Relaxed structures: I4/mmm TiAl3(101) on R3m GeTe(11-20)

6 cells of TiAl3(101) on 4 of GeTe(11-20), with [1-3-1] along [1-100]; the film is strained by +0.1% and −3.3% in the plane and +1.4% along its normal. The learned potential PET-MAD placed the film on the substrate, for up to three pairs of terminations. DFT then relaxed up to 6 Å on each side of the interface, with the rest of the substrate held and the rest of the film rigid, and the same atoms of each slab alone.

The strained slab of I4/mmm TiAl3(101) alone (72 Al and 24 Ti atoms), relaxed in r2SCAN+rVV10:
96
Lattice="-4.0385 6.0019 0 -13.2395 -6.0019 0 0 0 26.88" pbc="T T F"
Al -12.426 -3.687 6.87
Al -5.806 -0.686 6.87
Al -9.359 0.314 6.87
Al -12.912 1.314 6.87
Al -2.739 3.315 6.87
Al -6.292 4.315 6.87
Ti -10.136 -2.382 7.676
Ti -13.689 -1.382 7.676
Ti -3.516 0.619 7.676
Ti -7.069 1.619 7.676
Ti -10.622 2.619 7.676
Ti -4.002 5.62 7.676
Al -14.432 -4.005 8.571
Al -7.813 -1.004 8.571
Al -11.365 -0.003 8.571
Al -14.918 0.997 8.571
Al -4.746 2.998 8.571
Al -8.298 3.998 8.571
Al -8.573 -3.632 9.472
Al -12.126 -2.632 9.472
Al -15.678 -1.632 9.472
Al -1.953 -0.631 9.472
Al -5.506 0.369 9.472
Al -9.058 1.369 9.472
Al -12.876 -5.261 10.368
Al -6.256 -2.26 10.368
Al -9.809 -1.259 10.368
Al -13.362 -0.259 10.368
Al -3.189 1.742 10.368
Al -6.742 2.742 10.368
Ti -10.563 -3.889 11.267
Ti -14.116 -2.889 11.267
Ti -3.943 -0.888 11.267
Ti -7.496 0.112 11.267
Ti -11.049 1.112 11.267
Ti -4.429 4.113 11.267
Al -8.246 -2.52 12.15
Al -11.799 -1.52 12.15
Al -15.351 -0.519 12.15
Al -1.626 0.481 12.15
Al -5.179 1.481 12.15
Al -8.732 2.481 12.15
Al -12.558 -4.163 13.036
Al -5.938 -1.162 13.036
Al -9.491 -0.161 13.036
Al -13.044 0.839 13.036
Al -2.871 2.839 13.036
Al -6.424 3.84 13.036
Al -10.242 -2.781 13.924
Al -13.794 -1.781 13.924
Al -3.622 0.22 13.924
Al -7.175 1.22 13.924
Al -10.727 2.22 13.924
Al -4.108 5.221 13.924
Ti -7.929 -1.41 14.803
Ti -11.481 -0.41 14.803
Ti -15.034 0.59 14.803
Ti -1.309 1.591 14.803
Ti -4.862 2.591 14.803
Ti -8.414 3.591 14.803
Al -12.238 -3.047 15.676
Al -15.791 -2.047 15.676
Al -5.618 -0.046 15.676
Al -9.171 0.954 15.676
Al -12.724 1.955 15.676
Al -6.104 4.956 15.676
Al -12.993 -5.678 16.55
Al -6.373 -2.677 16.55
Al -9.926 -1.677 16.55
Al -13.479 -0.677 16.55
Al -3.306 1.324 16.55
Al -6.859 2.324 16.55
Al -10.681 -4.308 17.421
Al -14.234 -3.307 17.421
Al -4.061 -1.307 17.421
Al -7.614 -0.306 17.421
Al -11.167 0.694 17.421
Al -4.547 3.695 17.421
Ti -8.367 -2.934 18.327
Ti -11.92 -1.934 18.327
Ti -15.472 -0.934 18.327
Ti -1.747 0.067 18.327
Ti -5.3 1.067 18.327
Ti -8.853 2.067 18.327
Al -12.7 -4.662 19.201
Al -6.08 -1.661 19.201
Al -9.633 -0.66 19.201
Al -13.185 0.34 19.201
Al -3.013 2.341 19.201
Al -6.566 3.341 19.201
Al -10.449 -3.496 19.95
Al -14.002 -2.496 19.95
Al -3.83 -0.495 19.95
Al -7.382 0.505 19.95
Al -10.935 1.505 19.95
Al -4.315 4.506 19.95

The interface (72 Al, 44 Ge, 44 Te and 24 Ti atoms), relaxed in r2SCAN+rVV10:
184
Lattice="-4.0385 6.0019 0 -13.2395 -6.0019 0 0 0 50.4" pbc="T T F"
Te -13.454 -3.241 7.068
Te -9.135 -3.241 7.068
Te -8.854 2.761 7.068
Te -4.534 2.761 7.068
Ge -13.258 0.068 7.337
Ge -8.939 0.068 7.337
Ge -4.619 0.068 7.337
Ge -0.3 0.068 7.337
Ge -11.16 -3.065 8.948
Ge -6.84 -3.065 8.948
Ge -6.559 2.937 8.948
Ge -2.24 2.937 8.948
Te -15.475 -0.219 9.142
Te -11.156 -0.219 9.142
Te -6.836 -0.219 9.142
Te -2.517 -0.219 9.142
Te -13.417 -3.207 11.335
Te -9.098 -3.207 11.335
Te -8.817 2.795 11.335
Te -4.497 2.795 11.335
Ge -13.045 0.078 11.414
Ge -8.726 0.078 11.414
Ge -4.406 0.078 11.414
Ge -0.087 0.078 11.414
Ge -10.958 -3.014 13.398
Te -15.426 -0.207 13.398
Te -11.106 -0.207 13.398
Te -6.787 -0.207 13.398
Te -2.467 -0.207 13.398
Ge -10.677 2.988 13.398
Ge -6.358 2.988 13.398
Ge -2.038 2.988 13.398
Te -13.407 -3.208 15.486
Te -9.087 -3.208 15.486
Ge -12.977 -0.013 15.486
Ge -8.658 -0.013 15.486
Ge -4.338 -0.013 15.486
Te -8.806 2.794 15.486
Te -4.487 2.794 15.486
Ge -4.057 5.989 15.486
Ge -10.958 -3.014 17.575
Te -15.426 -0.207 17.575
Te -11.106 -0.207 17.575
Te -6.787 -0.207 17.575
Te -2.467 -0.207 17.575
Ge -10.677 2.988 17.575
Ge -6.358 2.988 17.575
Ge -2.038 2.988 17.575
Te -13.407 -3.208 19.663
Te -9.087 -3.208 19.663
Ge -12.977 -0.013 19.663
Ge -8.658 -0.013 19.663
Ge -4.338 -0.013 19.663
Te -8.806 2.794 19.663
Te -4.487 2.794 19.663
Ge -4.057 5.989 19.663
Ge -10.958 -3.014 21.751
Te -15.426 -0.207 21.751
Te -11.106 -0.207 21.751
Te -6.787 -0.207 21.751
Te -2.467 -0.207 21.751
Ge -10.677 2.988 21.751
Ge -6.358 2.988 21.751
Ge -2.038 2.988 21.751
Te -13.374 -3.198 23.846
Te -9.105 -3.235 23.843
Te -8.809 2.812 23.803
Te -4.404 2.844 23.774
Ge -13.216 -0.037 23.87
Ge -8.762 -0.013 23.882
Ge -4.31 0.025 23.852
Ge -0.163 -0.03 23.995
Ge -15.298 -2.886 25.803
Ge -6.429 3.204 25.799
Ge -6.813 -3.051 25.871
Te -15.435 -0.165 25.884
Te -6.806 -0.231 25.948
Te -2.479 -0.084 25.864
Ge -10.931 -3.023 25.972
Te -10.991 -0.242 26.076
Te -8.728 2.782 27.667
Ge -8.793 0.106 27.758
Te -4.501 3.264 27.887
Te -9.003 -3.361 27.998
Te -13.658 -3.165 28.178
Ge -13.663 -0.197 28.661
Ge -4.07 0.156 29.448
Ge -4.669 5.447 29.389
Al -8.552 -1.466 29.956
Al -1.913 1.617 30.05
Al -8.905 3.714 30.118
Al -15.528 0.512 30.195
Al -5.434 2.419 30.199
Al -11.73 -0.426 30.251
Al -9.147 -4.109 31.017
Al -12.633 -3.063 30.958
Al -6.249 -0.071 30.991
Al -9.606 0.954 31.086
Al -3.019 3.879 31.108
Al -6.625 4.814 31.096
Ti -6.89 -2.728 31.931
Ti -0.264 0.196 31.882
Ti -10.36 -1.783 32.029
Ti -13.915 -0.771 31.989
Ti -3.764 1.251 31.972
Ti -7.404 2.261 32.002
Al -11.14 -4.409 32.774
Al -14.636 -3.395 32.761
Al -4.598 -1.369 32.849
Al -11.63 0.604 32.824
Al -8.11 -0.372 32.86
Al -5.03 3.577 32.859
Al -8.829 -3.032 33.743
Al -12.382 -2.038 33.731
Al -15.961 -1.039 33.703
Al -2.217 -0.034 33.716
Al -5.794 0.985 33.713
Al -9.367 2 33.742
Al -13.144 -4.654 34.601
Al -6.542 -1.639 34.625
Al -10.084 -0.642 34.622
Al -13.64 0.343 34.596
Al -3.44 2.349 34.592
Al -7.033 3.363 34.61
Ti -10.832 -3.289 35.494
Ti -14.383 -2.282 35.483
Ti -4.216 -0.273 35.489
Ti -7.775 0.731 35.496
Ti -11.328 1.718 35.514
Ti -4.703 4.718 35.502
Al -8.522 -1.918 36.383
Al -12.075 -0.918 36.383
Al -15.628 0.082 36.383
Al -1.903 1.083 36.383
Al -5.455 2.083 36.383
Al -9.008 3.083 36.383
Al -12.828 -3.536 37.272
Al -6.208 -0.535 37.272
Al -9.761 0.465 37.272
Al -13.314 1.466 37.272
Al -3.142 3.466 37.272
Al -6.694 4.467 37.272
Al -6.959 -3.155 38.161
Al -10.512 -2.154 38.161
Al -14.065 -1.154 38.161
Al -0.34 -0.154 38.161
Al -3.892 0.846 38.161
Al -7.445 1.847 38.161
Ti -11.268 -4.796 39.024
Ti -4.649 -1.795 39.024
Ti -8.201 -0.794 39.024
Ti -11.754 0.206 39.024
Ti -1.582 2.207 39.024
Ti -5.134 3.207 39.024
Al -8.957 -3.427 39.914
Al -12.509 -2.427 39.914
Al -16.062 -1.427 39.914
Al -2.337 -0.426 39.914
Al -5.89 0.574 39.914
Al -9.443 1.574 39.914
Al -13.258 -5.038 40.787
Al -6.639 -2.037 40.787
Al -10.191 -1.037 40.787
Al -13.744 -0.037 40.787
Al -3.572 1.964 40.787
Al -7.124 2.964 40.787
Al -10.942 -3.656 41.709
Al -14.495 -2.656 41.709
Al -4.323 -0.655 41.709
Al -7.875 0.345 41.709
Al -11.428 1.345 41.709
Al -4.808 4.346 41.709
Ti -8.635 -2.306 42.564
Ti -12.188 -1.306 42.564
Ti -15.74 -0.305 42.564
Ti -2.015 0.695 42.564
Ti -5.568 1.695 42.564
Ti -9.121 2.696 42.564
Al -12.963 -4.001 43.385
Al -6.344 -1 43.385
Al -9.896 0.001 43.385
Al -13.449 1.001 43.385
Al -3.277 3.002 43.385
Al -6.829 4.002 43.385

The strained slab of I4/mmm TiAl3(101) alone (72 Al and 24 Ti atoms), relaxed in r2SCAN+rVV10:
96
Lattice="-4.0385 6.0019 0 -13.2395 -6.0019 0 0 0 26.88" pbc="T T F"
Al -8.261 -1.167 6.9
Al -11.815 -0.168 6.9
Al -15.365 0.838 6.901
Al -1.642 1.832 6.9
Al -5.194 2.836 6.9
Al -8.746 3.838 6.9
Al -9.083 -4.016 7.632
Al -12.64 -3.015 7.632
Al -2.464 -1.014 7.632
Al -6.02 -0.013 7.632
Al -9.572 0.985 7.632
Al -2.95 3.986 7.632
Ti -13.411 -5.742 8.51
Ti -6.792 -2.74 8.511
Ti -10.345 -1.741 8.51
Ti -13.898 -0.739 8.511
Ti -3.726 1.261 8.51
Ti -7.279 2.262 8.51
Al -11.094 -4.369 9.44
Al -14.647 -3.369 9.44
Al -4.474 -1.367 9.44
Al -8.028 -0.368 9.44
Al -11.58 0.632 9.44
Al -4.96 3.634 9.44
Al -8.783 -2.988 10.294
Al -12.336 -1.988 10.294
Al -15.888 -0.988 10.294
Al -2.163 0.013 10.294
Al -5.716 1.013 10.294
Al -9.269 2.013 10.293
Al -13.096 -4.639 11.181
Al -6.476 -1.638 11.181
Al -10.029 -0.638 11.181
Al -13.582 0.362 11.181
Al -3.409 2.363 11.181
Al -6.962 3.364 11.181
Ti -10.781 -3.268 12.065
Ti -14.334 -2.268 12.066
Ti -4.162 -0.267 12.065
Ti -7.715 0.733 12.066
Ti -11.267 1.734 12.065
Ti -4.647 4.735 12.065
Al -8.467 -1.907 12.948
Al -12.02 -0.907 12.948
Al -15.573 0.094 12.948
Al -1.848 1.094 12.948
Al -5.4 2.094 12.948
Al -8.953 3.095 12.948
Al -12.773 -3.524 13.837
Al -6.153 -0.523 13.837
Al -9.706 0.477 13.837
Al -13.259 1.477 13.837
Al -3.087 3.478 13.837
Al -6.639 4.478 13.837
Al -10.457 -2.143 14.725
Al -14.01 -1.143 14.725
Al -3.837 0.858 14.725
Al -7.39 1.858 14.725
Al -10.943 2.859 14.725
Al -4.323 5.86 14.725
Ti -11.213 -4.784 15.589
Ti -4.594 -1.783 15.589
Ti -8.146 -0.783 15.589
Ti -11.699 0.217 15.589
Ti -1.527 2.218 15.589
Ti -5.079 3.218 15.589
Al -8.902 -3.416 16.478
Al -12.454 -2.415 16.478
Al -16.007 -1.415 16.478
Al -2.282 -0.415 16.478
Al -5.835 0.586 16.478
Al -9.387 1.586 16.478
Al -13.203 -5.027 17.352
Al -6.584 -2.026 17.352
Al -10.136 -1.026 17.352
Al -13.689 -0.025 17.352
Al -3.517 1.975 17.352
Al -7.069 2.976 17.352
Al -10.887 -3.645 18.273
Al -14.44 -2.644 18.273
Al -4.268 -0.644 18.273
Al -7.82 0.357 18.273
Al -11.373 1.357 18.273
Al -4.753 4.358 18.273
Ti -8.58 -2.295 19.129
Ti -12.133 -1.294 19.129
Ti -15.685 -0.294 19.129
Ti -1.96 0.706 19.129
Ti -5.513 1.707 19.129
Ti -9.066 2.707 19.129
Al -12.908 -3.989 19.949
Al -6.289 -0.988 19.949
Al -9.841 0.012 19.949
Al -13.394 1.012 19.949
Al -3.222 3.013 19.949
Al -6.774 4.013 19.949
